Relaxed structures: F-43m ZnSe(110) on I4/mcm BaTe2(112)

3 cells of ZnSe(110) on 1 of BaTe2(112), with [1-1-2] along [11-1]; the film is strained by +4.2% and −1.9% in the plane and −0.4% along its normal. The learned potential PET-MAD placed the film on the substrate, for up to three pairs of terminations. DFT then relaxed up to 6 Å on each side of the interface, with the rest of the substrate held and the rest of the film rigid, and the same atoms of each slab alone.

The interface (14 Ba, 30 Se, 28 Te and 30 Zn atoms), relaxed in r2SCAN+rVV10:
102
Lattice="6.7786 0 0 0 10.1912 0 0 0 56" pbc="T T F"
Te 5.68 7.645 6.954
Te 4.517 1.152 7.878
Te 4.516 3.946 7.878
Ba 1.087 5.148 8.023
Ba 1.089 10.141 8.025
Te 3.592 7.648 8.78
Te 1.753 2.55 10.33
Ba 4.125 0.016 11.271
Ba 4.123 5.083 11.269
Te 0.747 6.253 11.295
Te 0.749 9.028 11.296
Te 6.461 2.548 12.203
Te 4.729 7.643 13.722
Ba 0.291 0 14.642
Te 3.68 1.152 14.642
Te 3.68 3.944 14.642
Ba 0.291 5.096 14.642
Te 2.631 7.643 15.563
Te 0.899 2.548 17.082
Ba 3.239 0 18.003
Ba 3.239 5.096 18.003
Te 6.628 6.247 18.003
Te 6.628 9.04 18.003
Te 5.579 2.548 18.924
Te 3.847 7.643 20.443
Ba 6.187 0 21.363
Te 2.798 1.152 21.363
Te 2.798 3.944 21.363
Ba 6.187 5.096 21.363
Te 1.748 7.643 22.284
Te 0.017 2.548 23.803
Ba 2.384 0.001 24.633
Ba 2.35 5.045 24.724
Te 5.778 6.122 24.797
Te 5.768 8.934 24.758
Te 4.687 2.381 25.717
Te 3.08 7.746 27.087
Te 2.283 1.258 27.882
Te 1.317 3.881 28.103
Ba 5.735 10.148 28.097
Ba 4.836 5.013 28.251
Te 1.021 7.477 28.949
Zn 0.945 3.684 30.938
Se 4.902 8.219 30.921
Se 0.394 1.278 30.978
Se 3.078 4.802 31.11
Zn 2.623 7.23 31.081
Zn 5.135 0.285 31.708
Se 6.342 4.783 32.845
Zn 6.078 7.27 32.906
Zn 1.493 0.486 33.008
Se 1.56 8.21 33.044
Zn 4.054 3.988 33.112
Se 3.74 1.478 33.16
Zn 4.977 0.471 35.045
Se 0.448 1.43 35.023
Zn 0.505 3.94 34.966
Se 2.791 4.831 35.03
Zn 2.727 7.313 35.003
Se 5.012 8.177 34.967
Zn 1.609 0.521 36.99
Se 3.88 1.419 36.99
Zn 3.868 3.918 36.99
Se 6.14 4.817 36.99
Zn 6.128 7.315 36.99
Se 1.621 8.214 36.99
Zn 4.998 0.521 38.978
Se 0.491 1.419 38.977
Zn 0.479 3.918 38.978
Se 2.75 4.817 38.977
Zn 2.739 7.315 38.978
Se 5.01 8.214 38.977
Zn 1.609 0.521 40.966
Se 3.88 1.419 40.965
Zn 3.868 3.918 40.966
Se 6.14 4.817 40.965
Zn 6.128 7.315 40.966
Se 1.621 8.214 40.965
Zn 4.998 0.521 42.953
Se 0.491 1.419 42.953
Zn 0.479 3.918 42.953
Se 2.75 4.817 42.953
Zn 2.739 7.315 42.953
Se 5.01 8.214 42.953
Zn 1.615 0.512 44.916
Zn 3.875 3.909 44.916
Zn 6.134 7.306 44.916
Se 3.892 1.411 44.952
Se 6.151 4.808 44.952
Se 1.633 8.205 44.952
Se 0.493 1.42 46.911
Se 2.752 4.817 46.911
Se 5.012 8.214 46.911
Zn 4.997 0.529 46.992
Zn 0.478 3.926 46.992
Zn 2.737 7.324 46.992
Zn 1.93 0.243 48.432
Zn 4.19 3.64 48.432
Zn 6.449 7.037 48.432
Se 3.969 1.335 49.047
Se 6.228 4.732 49.047
Se 1.709 8.129 49.047

The strained slab of F-43m ZnSe(110) alone (30 Se and 30 Zn atoms), relaxed in r2SCAN+rVV10:
60
Lattice="6.7786 0 0 0 10.1912 0 0 0 32" pbc="T T F"
Se 0.581 1.331 6.923
Se 2.84 4.728 6.924
Se 5.099 8.126 6.925
Zn 5.321 0.24 7.541
Zn 0.802 3.636 7.54
Zn 3.062 7.032 7.54
Zn 1.609 0.526 8.979
Zn 3.869 3.923 8.979
Zn 6.129 7.319 8.979
Se 3.884 1.416 9.064
Se 6.144 4.812 9.063
Se 1.625 8.21 9.062
Se 0.506 1.407 11.021
Se 2.765 4.803 11.021
Se 5.025 8.2 11.021
Zn 5.008 0.508 11.057
Zn 0.488 3.905 11.057
Zn 2.748 7.301 11.057
Zn 1.61 0.518 13.021
Se 3.881 1.417 13.02
Zn 3.869 3.915 13.021
Se 6.141 4.814 13.02
Zn 6.129 7.312 13.021
Se 1.622 8.211 13.02
Zn 4.999 0.518 15.008
Se 0.492 1.417 15.007
Zn 0.48 3.915 15.008
Se 2.752 4.814 15.007
Zn 2.74 7.312 15.008
Se 5.011 8.211 15.007
Zn 1.61 0.518 16.996
Se 3.881 1.417 16.995
Zn 3.869 3.915 16.996
Se 6.141 4.814 16.995
Zn 6.129 7.312 16.996
Se 1.622 8.211 16.995
Zn 4.999 0.518 18.984
Se 0.492 1.417 18.983
Zn 0.48 3.915 18.984
Se 2.752 4.814 18.983
Zn 2.74 7.312 18.984
Se 5.011 8.211 18.983
Zn 1.616 0.509 20.946
Zn 3.876 3.907 20.946
Zn 6.135 7.304 20.946
Se 3.893 1.408 20.982
Se 6.153 4.805 20.982
Se 1.634 8.202 20.982
Se 0.494 1.417 22.941
Se 2.753 4.814 22.941
Se 5.013 8.212 22.941
Zn 4.998 0.527 23.023
Zn 0.479 3.924 23.023
Zn 2.739 7.321 23.023
Zn 1.931 0.241 24.462
Zn 4.191 3.638 24.462
Zn 6.45 7.035 24.462
Se 3.97 1.332 25.077
Se 6.229 4.729 25.077
Se 1.71 8.126 25.077
